Relaxed structures from a DFT study of HfCp2Cl2 adsorbed on α-cristobalite SiO2(101) with 2.4 OSiMe3 and 2.4 OH per nm²

They can include metastable forms and reference structures, such as a clean host or a free molecule. Learned potentials proposed many of the starting structures, and made any amorphous part.

A slab (C22Cl2H58HfO64Si36), relaxed in r2SCAN+rVV10 with the first 40 atoms held:
183
Lattice="12.8567 0 0 -2.0524 12.6918 0 0 0 33" pbc="T T F"
H 7.08 2.814 5
H 3.353 5.987 5
H -0.375 9.16 5
H 8.755 12.333 5
H 1.73 0.184 5.474
H 10.859 3.357 5.474
H 7.132 6.53 5.474
H 3.405 9.703 5.474
O 5.86 1.102 6.332
O 2.133 4.275 6.332
O 11.262 7.448 6.332
O 7.535 10.621 6.332
Si 6.589 2.542 6.355
Si 2.862 5.715 6.355
Si -0.866 8.888 6.355
Si 8.264 12.061 6.355
Si 2.254 0.294 6.843
O 9.267 0.518 6.773
Si 11.383 3.467 6.843
O 5.539 3.691 6.773
Si 7.656 6.64 6.843
O 1.812 6.864 6.773
Si 3.929 9.813 6.843
O 10.941 10.037 6.773
O 0 2.816 6.898
O 9.129 5.989 6.898
O 5.402 9.162 6.898
O 1.675 12.335 6.898
Si 5.232 0.017 7.345
O 2.383 1.84 7.29
Si 1.505 3.19 7.345
O 11.512 5.013 7.29
Si 10.634 6.363 7.345
O 7.785 8.186 7.29
Si 6.907 9.536 7.345
O 4.058 11.358 7.29
O 7.806 2.577 7.414
O 4.078 5.75 7.414
O 0.351 8.923 7.414
O 9.48 12.096 7.414
Si 9.107 1.725 7.83
Si 5.377 4.894 7.838
Si 1.647 8.066 7.842
O 10.412 2.673 7.864
O 6.682 5.847 7.865
O 2.955 9.015 7.867
Si 10.777 11.233 7.858
O -0.774 12.187 7.866
O 1.556 3.798 8.844
O 10.707 7.009 8.829
O 6.906 10.178 8.837
O 5.247 0.589 8.86
O 8.902 1.13 9.308
O 5.189 4.291 9.32
O 1.422 7.468 9.321
O 10.584 10.636 9.35
O 9.707 5.013 10.144
O 5.866 8.221 10.2
O 0.657 1.809 10.307
Si 10.314 6.503 10.311
Si 6.511 9.698 10.329
Si 4.883 0.159 10.379
Si 1.222 3.322 10.35
O 2.18 11.371 10.379
O 11.181 0.641 10.587
O 7.444 3.804 10.642
O 3.64 6.903 10.634
Si 9.665 1.16 10.724
Si 5.928 4.334 10.753
Si 2.139 7.48 10.766
O -0.114 10.074 10.785
Si -1.632 10.63 10.839
O 9.184 7.469 10.941
O 3.806 1.19 10.992
O 0.078 4.281 10.973
O 5.433 10.678 11.034
Si 8.933 4.066 11.205
Si 5.109 7.218 11.221
O 6.214 0.237 11.29
Si 12.623 0.874 11.289
O 9.705 2.656 11.346
O 2.533 3.444 11.282
O 5.95 5.844 11.347
O 11.59 6.505 11.296
O 7.819 9.703 11.263
O 2.201 8.974 11.384
Si 1.37 10.369 11.361
O -1.58 12.126 11.457
O 8.847 0.176 11.691
O 5.13 3.365 11.752
O 1.312 6.519 11.755
O 10.357 9.671 11.809
Si 3.744 2.541 11.869
Si -0.031 5.629 11.864
Si 9.001 8.79 11.867
Si 5.4 12.072 11.869
O 8.966 4.74 12.681
O 5.058 7.844 12.718
O 12.496 1.532 12.768
H 12.165 2.435 12.819
H 8.519 5.585 12.793
H 4.626 8.697 12.827
O 1.331 10.976 12.863
O 8.621 8.309 13.347
H 0.481 11.142 13.294
O 3.523 2.219 13.428
O -0.217 5.195 13.402
H 4.423 5.097 13.518
H 2.673 5.345 13.528
O 5.251 11.832 13.454
H 8.493 2.208 13.591
H -0.276 8.186 13.572
H 10.872 7.797 13.752
H 10.366 0.038 13.937
H 6.758 2.058 13.891
H 6.598 6.008 13.997
C 3.52 5.007 14.126
H 6.22 9.82 14.217
C 7.749 1.854 14.306
C -1.024 7.775 14.259
Si 7.991 0.046 14.687
Si 3.378 3.252 14.724
H 0.924 3.149 14.818
Si -0.506 6.079 14.792
C 7.247 6.247 14.842
Si 7.85 8.01 14.787
C 7.769 12.404 14.826
H 8.041 5.502 14.904
H 3.64 5.694 14.966
Cl -1.294 11.276 14.954
H 8.017 11.356 15.002
H 3.479 0.03 15.079
H 10.198 4.913 15.117
H -1.081 8.449 15.113
C 6.397 9.146 15.053
H 7.86 2.458 15.211
H 5.484 8.568 15.21
H 1.738 10.077 15.221
H 1.741 6.956 15.319
H 1.647 1.717 15.533
C 1.73 2.805 15.471
H 5.671 3.526 15.553
H 10.211 0.289 15.67
C 11.091 5.076 15.724
H 6.636 6.143 15.745
C 1.017 6.322 15.835
C 4.793 2.983 15.909
H 6.566 9.758 15.94
H 5.079 1.938 16.023
H 11.514 4.093 15.955
H 9.542 9.29 16.036
C 1.572 12.156 15.988
H 1.516 5.403 16.136
C 1.75 10.751 16.063
H 9.862 7.573 16.197
C 9.066 8.313 16.155
C 5.072 12.287 16.269
H 4.057 12.681 16.288
H 5.002 11.209 16.415
H 12.405 0.859 16.48
H 1.567 3.228 16.465
H 10.799 5.539 16.669
H 0.698 6.853 16.737
H 4.544 3.381 16.898
H 7.662 0.023 17.12
H 8.552 8.303 17.12
Hf -0.431 11.298 17.211
C 1.618 12.67 17.3
C 12.685 0.353 17.392
C 1.927 10.406 17.416
H 9.276 11.279 17.416
H 3.596 1.017 17.575
Cl -0.794 9.003 17.837
H 2.058 9.407 17.8
C 10.066 11.845 17.886
H 1.478 1.616 18.164
C 1.821 11.582 18.193
C 0.868 0.735 18.262
C 10.741 11.503 19.078
H 1.918 11.648 19.265
C -1.107 12.462 19.304
H 10.558 10.625 19.675
H -0.419 12.479 20.136

A slab (C22Cl2H58HfO64Si36), relaxed in r2SCAN+rVV10 with the first 40 atoms held:
183
Lattice="12.8567 0 0 -2.0524 12.6918 0 0 0 33" pbc="T T F"
H 7.08 2.814 5
H 3.353 5.987 5
H -0.375 9.16 5
H 8.755 12.333 5
H 1.73 0.184 5.474
H 10.859 3.357 5.474
H 7.132 6.53 5.474
H 3.405 9.703 5.474
O 5.86 1.102 6.332
O 2.133 4.275 6.332
O 11.262 7.448 6.332
O 7.535 10.621 6.332
Si 6.589 2.542 6.355
Si 2.862 5.715 6.355
Si -0.866 8.888 6.355
Si 8.264 12.061 6.355
Si 2.254 0.294 6.843
O 9.267 0.518 6.773
Si 11.383 3.467 6.843
O 5.539 3.691 6.773
Si 7.656 6.64 6.843
O 1.812 6.864 6.773
Si 3.929 9.813 6.843
O 10.941 10.037 6.773
O 0 2.816 6.898
O 9.129 5.989 6.898
O 5.402 9.162 6.898
O 1.675 12.335 6.898
Si 5.232 0.017 7.345
O 2.383 1.84 7.29
Si 1.505 3.19 7.345
O 11.512 5.013 7.29
Si 10.634 6.363 7.345
O 7.785 8.186 7.29
Si 6.907 9.536 7.345
O 4.058 11.358 7.29
O 7.806 2.577 7.414
O 4.078 5.75 7.414
O 0.351 8.923 7.414
O 9.48 12.096 7.414
Si 9.103 1.721 7.838
Si 5.376 4.891 7.847
Si 1.649 8.07 7.835
O 10.41 2.671 7.867
O 6.682 5.843 7.866
O 2.958 9.015 7.865
Si 10.777 11.235 7.854
O -0.774 12.19 7.865
O 5.279 0.639 8.835
O 10.679 6.987 8.833
O 6.97 10.149 8.842
O 1.5 3.795 8.858
O 8.883 1.124 9.317
O 5.172 4.297 9.333
O 1.42 7.49 9.317
O 10.585 10.645 9.347
O 5.904 8.2 10.224
O 2.103 11.404 10.208
Si 4.83 0.179 10.314
O 0.469 1.891 10.325
O 9.627 5.053 10.253
Si 10.259 6.542 10.325
Si 6.521 9.69 10.322
Si 1.115 3.371 10.374
O 3.64 6.952 10.632
O 11.078 0.576 10.69
O 7.37 3.778 10.714
Si 9.575 1.149 10.772
Si 5.857 4.325 10.797
Si 2.144 7.533 10.755
O -0.119 10.1 10.796
Si -1.627 10.673 10.833
O 3.728 1.206 10.888
O 9.143 7.56 10.893
O 5.387 10.7 10.87
O 0.025 4.37 11.042
Si 5.106 7.232 11.249
O 6.097 0.202 11.31
Si 12.537 0.883 11.319
O 2.42 3.423 11.324
Si 8.859 4.061 11.279
O 11.544 6.601 11.295
Si 1.387 10.428 11.291
O 9.645 2.653 11.37
O 5.894 5.831 11.395
O 2.207 9.035 11.363
O 7.759 9.739 11.354
O -1.564 12.182 11.419
O 8.701 0.207 11.739
O 1.302 6.588 11.738
Si 3.644 2.505 11.85
O 5.006 3.371 11.777
O 10.335 9.751 11.809
Si 5.299 12.01 11.817
Si -0.071 5.752 11.887
Si 9 8.842 11.876
O 5.035 7.87 12.738
O 12.446 1.48 12.827
O 8.863 4.667 12.784
H 4.67 8.754 12.85
O 1.447 11.082 12.775
H 12.101 2.371 12.935
H 8.498 5.546 12.925
H 1.102 11.972 12.898
H 0.094 8.595 13.237
O 5.112 11.543 13.342
O 3.408 1.994 13.355
O 8.743 8.303 13.36
O -0.268 5.505 13.467
H 7.649 1.971 13.741
H 11.323 8.323 13.844
H 5.94 1.58 13.943
C -0.479 8.29 14.114
H 4.103 4.912 14.228
H 2.486 6.854 14.155
H 9.796 0.026 14.296
C 6.923 1.498 14.41
H 1.066 3.745 14.388
H 6.367 9.701 14.53
Si 0.068 6.608 14.69
Si 5.342 12.421 14.746
H 5.405 3.846 14.756
Si 3.255 2.66 14.878
H 7.382 5.885 14.917
Si 8.288 8.182 14.948
H -0.301 9.044 14.885
C 4.376 4.147 14.96
H 0.876 2.132 15.072
C 1.459 3.055 15.136
H 9.137 5.822 15.124
C 1.891 6.676 15.053
H 5.824 8.114 15.058
C 6.585 8.879 15.212
C 7.159 12.414 15.17
H 6.911 2.069 15.342
C 8.236 6.374 15.394
H 2.253 5.765 15.528
H 9.74 10.095 15.548
H 7.535 11.451 15.515
H 3.245 11.532 15.649
H 2.082 7.505 15.743
H 3.233 0.431 15.945
H 4.352 4.612 15.949
H 9.385 0.458 15.958
C 9.52 9.119 15.989
C 4.274 11.584 16.013
C 3.743 1.38 16.132
H 1.289 3.494 16.123
H 10.944 6.092 16.113
H 10.465 8.587 16.097
H 4.815 1.19 16.156
C -0.83 6.04 16.212
H 6.497 9.251 16.236
H 4.612 10.56 16.183
H 11.343 1.707 16.283
H 9.124 3.203 16.303
H -0.572 5.007 16.45
H 8.094 6.272 16.474
C 11.074 2.429 17.037
C 9.916 3.236 17.035
H 9.114 9.288 16.99
H 4.272 12.115 16.967
H 3.453 1.718 17.131
H -0.545 6.658 17.068
H 9.257 12.212 17.396
H 6.687 11.653 17.905
C 11.843 2.775 18.182
C 9.952 4.06 18.181
Cl 7.477 1.696 18.257
C 8.774 12.269 18.359
H -0.059 2.353 18.454
H 9.185 4.754 18.49
C 7.428 11.949 18.631
C 11.152 3.789 18.878
Hf 9.753 1.719 19.044
C 9.384 12.656 19.583
H 12.468 0.248 19.718
H 11.459 4.246 19.805
C 7.198 12.144 20.014
H 6.253 12.032 20.521
C 8.412 12.559 20.602
Cl 9.311 2.708 21.18
H 10.608 0.123 21.639

A slab (C22Cl2H58HfO64Si36), relaxed in r2SCAN+rVV10 with the first 40 atoms held:
183
Lattice="12.8567 0 0 -2.0524 12.6918 0 0 0 33" pbc="T T F"
H 7.08 2.814 5
H 3.353 5.987 5
H -0.375 9.16 5
H 8.755 12.333 5
H 1.73 0.184 5.474
H 10.859 3.357 5.474
H 7.132 6.53 5.474
H 3.405 9.703 5.474
O 5.86 1.102 6.332
O 2.133 4.275 6.332
O 11.262 7.448 6.332
O 7.535 10.621 6.332
Si 6.589 2.542 6.355
Si 2.862 5.715 6.355
Si -0.866 8.888 6.355
Si 8.264 12.061 6.355
Si 2.254 0.294 6.843
O 9.267 0.518 6.773
Si 11.383 3.467 6.843
O 5.539 3.691 6.773
Si 7.656 6.64 6.843
O 1.812 6.864 6.773
Si 3.929 9.813 6.843
O 10.941 10.037 6.773
O 0 2.816 6.898
O 9.129 5.989 6.898
O 5.402 9.162 6.898
O 1.675 12.335 6.898
Si 5.232 0.017 7.345
O 2.383 1.84 7.29
Si 1.505 3.19 7.345
O 11.512 5.013 7.29
Si 10.634 6.363 7.345
O 7.785 8.186 7.29
Si 6.907 9.536 7.345
O 4.058 11.358 7.29
O 7.806 2.577 7.414
O 4.078 5.75 7.414
O 0.351 8.923 7.414
O 9.48 12.096 7.414
Si 9.104 1.723 7.833
Si 5.377 4.892 7.848
Si 1.648 8.069 7.84
O 10.411 2.672 7.866
O 6.681 5.845 7.866
O 2.957 9.016 7.866
Si 10.777 11.234 7.855
O -0.774 12.189 7.865
O 5.276 0.625 8.839
O 1.521 3.803 8.847
O 10.685 7.003 8.826
O 6.929 10.153 8.847
O 8.883 1.123 9.308
O 5.182 4.299 9.336
O 1.426 7.489 9.325
O 10.582 10.642 9.347
O 9.563 5.089 10.194
Si 4.806 0.214 10.327
O 0.463 1.906 10.307
Si 10.219 6.565 10.306
O 5.812 8.259 10.255
Si 6.472 9.733 10.338
O 2.067 11.443 10.273
Si 1.099 3.39 10.352
O 11.081 0.578 10.679
O 3.599 6.928 10.714
Si 9.59 1.179 10.753
O 3.715 1.28 10.846
O 7.354 3.771 10.771
Si 5.847 4.346 10.809
Si 2.109 7.54 10.785
O -0.14 10.088 10.821
Si -1.644 10.677 10.839
O -0.007 4.414 10.942
O 9.107 7.599 10.851
O 5.375 10.767 10.925
O 6.069 0.26 11.33
Si 12.54 0.895 11.307
O 9.687 2.696 11.313
O 2.377 3.468 11.334
Si 8.865 4.083 11.255
O 11.476 6.601 11.314
Si 5.077 7.245 11.28
Si 1.359 10.433 11.328
O 5.912 5.866 11.375
O 2.2 9.05 11.368
O 7.722 9.763 11.357
O -1.562 12.192 11.405
O 8.692 0.285 11.739
Si 3.608 2.549 11.843
O 4.962 3.434 11.798
O 1.222 6.636 11.773
O 10.3 9.768 11.814
Si 5.288 12.099 11.846
Si -0.122 5.745 11.858
Si 8.964 8.86 11.86
O 12.452 1.496 12.809
O 8.943 4.702 12.752
O 5.046 7.851 12.787
O 1.396 11.04 12.833
H 12.118 2.39 12.935
H 8.475 5.525 12.923
H 4.627 8.707 12.921
H 0.989 11.898 12.992
O 3.358 2.004 13.33
O 8.699 8.296 13.338
O -0.325 5.359 13.406
O 5.129 11.727 13.404
H -0.099 8.443 13.538
H 7.685 2.19 13.621
H 11.061 8.078 13.847
H 6.005 1.77 13.955
H 6.662 6.054 14.124
H 9.911 0.595 14.236
H 3.808 4.949 14.236
H 6.38 9.866 14.221
C -0.797 8.042 14.28
C 7.019 1.731 14.357
H 0.911 3.591 14.483
H 5.206 3.994 14.727
H 2.153 6.824 14.653
Si 5.51 12.677 14.726
Si -0.265 6.326 14.767
Si 7.978 8.047 14.806
Si 3.162 2.627 14.865
C 7.356 6.297 14.933
C 9.407 0.01 15.008
C 4.158 4.201 14.953
H 8.138 5.538 14.976
H 7.812 11.711 15.01
H 0.825 1.929 15.084
H -0.781 8.73 15.128
C 6.557 9.216 15.076
C 1.354 2.88 15.181
H 7.053 2.355 15.254
H 5.634 8.665 15.269
C 1.469 6.467 15.428
H 10.467 5.377 15.62
H 1.858 5.53 15.821
H 3.339 0.394 15.867
H 4.11 4.653 15.947
H 6.78 6.217 15.861
H 6.755 9.851 15.941
H 3.551 11.75 15.904
H 9.634 0.482 15.969
H 4.891 1.243 15.973
C 11.489 5.465 15.996
H 9.689 9.354 16.026
Cl -1.819 12.005 15.992
C 3.813 1.362 16.053
H 10.042 7.625 16.133
C 9.242 8.363 16.137
H 1.197 3.244 16.2
H 11.867 4.453 16.159
H 1.48 7.203 16.238
C 4.592 11.941 16.172
H 0.631 10.442 16.29
H 5.03 10.994 16.486
H 11.461 5.969 16.965
H 4.6 12.617 17.03
H 3.569 1.651 17.078
H 8.741 8.315 17.109
H 8.524 11.046 17.269
C 0.463 10.37 17.354
H -1.035 8.72 17.507
C -0.427 9.469 17.993
H 10.893 0.854 18.169
C 8.931 11.322 18.228
H 1.709 12.016 18.16
C 1.03 11.197 18.337
Hf -1.445 11.715 18.341
C 9.093 12.644 18.704
Cl 1.471 1.202 18.875
H 9.496 9.365 19.116
C 9.461 10.44 19.191
C -0.369 9.72 19.385
C 0.507 10.806 19.598
C 9.692 12.577 19.981
H -0.915 9.185 20.146
C 9.936 11.222 20.282
H 0.741 11.262 20.548
H 12.023 0.727 20.592
H 10.389 10.846 21.187

A slab (C22Cl2H58HfO64Si36), relaxed in r2SCAN+rVV10 with the first 40 atoms held:
183
Lattice="12.8567 0 0 -2.0524 12.6918 0 0 0 33" pbc="T T F"
H 7.08 2.814 5
H 3.353 5.987 5
H -0.375 9.16 5
H 8.755 12.333 5
H 1.73 0.184 5.474
H 10.859 3.357 5.474
H 7.132 6.53 5.474
H 3.405 9.703 5.474
O 5.86 1.102 6.332
O 2.133 4.275 6.332
O 11.262 7.448 6.332
O 7.535 10.621 6.332
Si 6.589 2.542 6.355
Si 2.862 5.715 6.355
Si -0.866 8.888 6.355
Si 8.264 12.061 6.355
Si 2.254 0.294 6.843
O 9.267 0.518 6.773
Si 11.383 3.467 6.843
O 5.539 3.691 6.773
Si 7.656 6.64 6.843
O 1.812 6.864 6.773
Si 3.929 9.813 6.843
O 10.941 10.037 6.773
O 0 2.816 6.898
O 9.129 5.989 6.898
O 5.402 9.162 6.898
O 1.675 12.335 6.898
Si 5.232 0.017 7.345
O 2.383 1.84 7.29
Si 1.505 3.19 7.345
O 11.512 5.013 7.29
Si 10.634 6.363 7.345
O 7.785 8.186 7.29
Si 6.907 9.536 7.345
O 4.058 11.358 7.29
O 7.806 2.577 7.414
O 4.078 5.75 7.414
O 0.351 8.923 7.414
O 9.48 12.096 7.414
Si 9.106 1.721 7.837
Si 5.377 4.893 7.844
Si 1.649 8.069 7.838
O 10.41 2.673 7.866
O 6.682 5.846 7.866
O 2.957 9.017 7.865
Si 10.777 11.233 7.852
O -0.775 12.191 7.867
O 5.275 0.641 8.834
O 10.688 7.011 8.822
O 6.929 10.159 8.844
O 1.504 3.78 8.86
O 8.911 1.11 9.312
O 5.176 4.305 9.332
O 1.435 7.488 9.324
O 10.582 10.622 9.335
O 9.604 5.095 10.21
O 2.054 11.449 10.229
Si 4.802 0.215 10.314
Si 10.236 6.581 10.308
O 5.839 8.257 10.258
Si 6.483 9.737 10.337
O 0.437 1.94 10.4
Si 1.095 3.414 10.385
O 11.086 0.561 10.744
O 7.374 3.789 10.723
O 3.619 6.933 10.7
Si 9.597 1.178 10.77
Si 5.866 4.348 10.792
Si 2.135 7.558 10.775
O 9.108 7.604 10.845
O -0.125 10.055 10.797
Si -1.628 10.652 10.819
O 3.704 1.266 10.857
O 5.378 10.761 10.928
O 0.028 4.476 10.968
O 6.061 0.249 11.32
O 9.679 2.696 11.312
O 2.403 3.482 11.336
Si 8.876 4.089 11.251
O 11.496 6.654 11.308
Si 5.094 7.245 11.279
O 2.243 9.074 11.338
O 7.738 9.781 11.349
Si 1.369 10.435 11.293
Si 12.554 0.87 11.357
O 5.916 5.859 11.38
O -1.525 12.171 11.369
O 8.681 0.288 11.747
Si 3.629 2.553 11.829
O 4.998 3.411 11.773
O 1.248 6.687 11.787
O 10.313 9.765 11.81
Si 5.282 12.094 11.844
Si -0.106 5.806 11.876
Si 8.969 8.865 11.855
O 8.903 4.704 12.751
O 5.054 7.851 12.786
O 1.401 11.062 12.791
O 12.491 1.483 12.853
H 8.456 5.542 12.901
H 4.679 8.728 12.912
H 1.008 11.931 12.925
O 3.406 2.036 13.34
O 8.694 8.307 13.33
O -0.313 5.495 13.439
O 5.106 11.72 13.399
H -0.062 8.588 13.475
H 12.471 0.877 13.602
H 7.6 2.179 13.601
H 5.911 1.767 13.899
H 11.112 8.244 13.87
H 3.895 5.085 14.002
H 9.816 0.43 14.249
H 0.955 3.655 14.175
H 6.705 6.071 14.195
C 6.914 1.73 14.326
C -0.728 8.211 14.257
H 6.445 9.944 14.285
H 5.279 4.128 14.528
H 2.228 7.022 14.491
Si 5.395 12.683 14.733
Si 3.211 2.826 14.791
C 4.241 4.376 14.758
Si -0.174 6.505 14.756
Si 8.008 8.085 14.823
C 1.401 3.132 15.02
H 8.219 5.583 14.992
C 7.421 6.326 14.981
C 9.268 0.064 15.121
H 0.889 2.172 15.118
H -0.664 8.917 15.089
C 6.57 9.232 15.1
H 6.933 2.366 15.215
H 5.638 8.672 15.198
C 1.595 6.681 15.315
H 7.657 11.81 15.432
Cl 10.774 12.173 15.636
H 4.224 4.893 15.721
H 2.025 5.765 15.714
H 10.625 5.55 15.753
H 3.353 11.832 15.819
H 9.434 0.783 15.93
H 1.202 3.717 15.92
H 6.88 6.238 15.929
H 4.84 1.421 16.049
H 10.151 7.768 16.031
H 9.677 9.472 15.959
H 6.728 9.798 16.021
H 3.202 0.761 16.147
C 3.789 1.684 16.148
C 11.654 5.699 16.086
H 1.643 7.443 16.099
C 9.308 8.452 16.093
C 4.399 11.931 16.115
H 12.066 4.714 16.317
H 4.772 10.935 16.358
H 11.818 2.135 16.495
H 0.452 11.056 16.644
H 11.636 6.277 17.013
H 4.442 12.537 17.023
H 3.662 2.167 17.122
H 8.879 8.386 17.096
H -1.369 9.24 17.403
C 12.066 1.907 17.52
H 1.412 2.246 17.582
C 0.009 10.978 17.625
C -0.947 10.014 18.024
C 0.509 1.952 18.09
Hf 10.723 12.24 18.057
H 10.123 1.261 18.368
Cl 8.666 11.064 18.437
C 11.175 1.454 18.504
H 2.958 0.004 18.709
C 0.232 11.852 18.708
C 0.401 1.56 19.444
C -1.288 10.272 19.37
C 11.911 1.22 19.696
C -0.575 11.411 19.795
H 10.847 9.722 19.953
H 1.212 1.512 20.152
H 11.506 0.848 20.625
H -0.617 11.853 20.779

A slab (C12H48O64Si36), relaxed in r2SCAN+rVV10 with the first 40 atoms held:
160
Lattice="12.8567 0 0 -2.0524 12.6918 0 0 0 29" pbc="T T F"
H 7.08 2.814 5
H 3.353 5.987 5
H -0.375 9.16 5
H 8.755 12.333 5
H 1.73 0.184 5.474
H 10.859 3.357 5.474
H 7.132 6.53 5.474
H 3.405 9.703 5.474
O 5.86 1.102 6.332
O 2.133 4.275 6.332
O 11.262 7.448 6.332
O 7.535 10.621 6.332
Si 6.589 2.542 6.355
Si 2.862 5.715 6.355
Si -0.866 8.888 6.355
Si 8.264 12.061 6.355
Si 2.254 0.294 6.843
O 9.267 0.518 6.773
Si 11.383 3.467 6.843
O 5.539 3.691 6.773
Si 7.656 6.64 6.843
O 1.812 6.864 6.773
Si 3.929 9.813 6.843
O 10.941 10.037 6.773
O 0 2.816 6.898
O 9.129 5.989 6.898
O 5.402 9.162 6.898
O 1.675 12.335 6.898
Si 5.232 0.017 7.345
O 2.383 1.84 7.29
Si 1.505 3.19 7.345
O 11.512 5.013 7.29
Si 10.634 6.363 7.345
O 7.785 8.186 7.29
Si 6.907 9.536 7.345
O 4.058 11.358 7.29
O 7.806 2.577 7.414
O 4.078 5.75 7.414
O 0.351 8.923 7.414
O 9.48 12.096 7.414
Si 9.104 1.722 7.835
Si 5.377 4.891 7.847
Si 1.649 8.069 7.839
O 10.411 2.671 7.866
O 6.681 5.844 7.866
O 2.957 9.015 7.865
Si 10.778 11.235 7.854
O -0.774 12.19 7.865
O 5.281 0.635 8.836
O 10.677 7.001 8.828
O 6.94 10.15 8.846
O 1.518 3.801 8.851
O 8.881 1.123 9.311
O 5.18 4.295 9.333
O 1.429 7.486 9.323
O 10.587 10.64 9.344
O 9.614 5.066 10.218
O 2.122 11.405 10.234
Si 4.84 0.185 10.321
O 0.489 1.887 10.305
Si 10.252 6.55 10.316
O 5.881 8.222 10.258
Si 6.512 9.708 10.34
Si 1.123 3.371 10.36
O 11.095 0.578 10.654
O 7.377 3.769 10.727
O 3.635 6.937 10.665
Si 9.597 1.161 10.753
Si 5.864 4.323 10.797
Si 2.139 7.526 10.77
O -0.109 10.098 10.787
Si -1.619 10.668 10.828
O 3.733 1.214 10.885
O 9.14 7.564 10.898
O 5.401 10.72 10.937
O 0.024 4.376 10.996
O 6.112 0.229 11.311
Si 12.55 0.882 11.296
O 9.683 2.671 11.336
O 2.42 3.431 11.321
Si 8.875 4.067 11.259
O 11.538 6.6 11.285
Si 5.105 7.226 11.271
O 7.773 9.754 11.342
Si 1.391 10.423 11.3
O 5.912 5.832 11.389
O 2.21 9.029 11.372
O -1.554 12.18 11.406
O 8.726 0.24 11.738
Si 3.642 2.511 11.846
O 5.004 3.38 11.779
O 1.285 6.593 11.758
O 10.348 9.746 11.808
Si 5.318 12.059 11.847
Si -0.082 5.739 11.867
Si 9.003 8.851 11.875
O 12.449 1.482 12.799
O 8.909 4.68 12.76
O 5.046 7.833 12.774
O 1.431 11.062 12.791
H 12.075 2.361 12.915
H 8.476 5.524 12.917
H 4.665 8.709 12.899
H 1.076 11.947 12.919
O 3.395 1.999 13.349
O -0.305 5.423 13.428
O 8.736 8.331 13.365
H 0.037 8.513 13.42
O 5.141 11.68 13.398
H 7.652 2.12 13.637
H 11.205 8.233 13.84
H 5.965 1.716 13.956
H 3.896 4.968 14.165
C -0.631 8.166 14.213
H 9.882 0.331 14.303
H 6.407 9.868 14.339
C 6.974 1.67 14.368
H 0.945 3.641 14.394
H 6.895 6.037 14.447
H 2.286 6.821 14.484
H 5.265 3.986 14.684
Si -0.145 6.45 14.74
Si 5.437 12.613 14.754
Si 3.192 2.68 14.858
C 4.224 4.233 14.903
Si 8.112 8.138 14.888
H -0.529 8.87 15.042
H 0.846 2.007 15.051
C 1.378 2.959 15.127
H 8.511 5.646 15.073
C 7.678 6.346 15.147
H 5.68 8.48 15.141
C 6.556 9.13 15.126
C 7.259 12.63 15.149
H 7.008 2.298 15.263
C 1.625 6.536 15.306
H 7.659 11.647 15.397
H 1.986 5.599 15.725
H 10.588 5.694 15.767
H 3.381 11.757 15.802
H 4.193 4.715 15.883
H 9.677 9.755 15.907
H 3.319 0.481 15.981
H 9.496 0.598 16.001
H 4.856 1.338 16.13
C 3.776 1.462 16.134
H 1.196 3.369 16.124
C 11.635 5.721 16.069
H 1.714 7.306 16.079
H 10.279 8.112 16.129
C 9.379 8.724 16.119
H 6.603 9.659 16.079
C 4.423 11.848 16.112
H 7.252 6.24 16.15
H 11.946 4.694 16.272
H 4.784 10.847 16.348
H 11.705 6.284 17.003
H 4.453 12.442 17.029
H 3.482 1.807 17.129
H 8.947 8.703 17.123
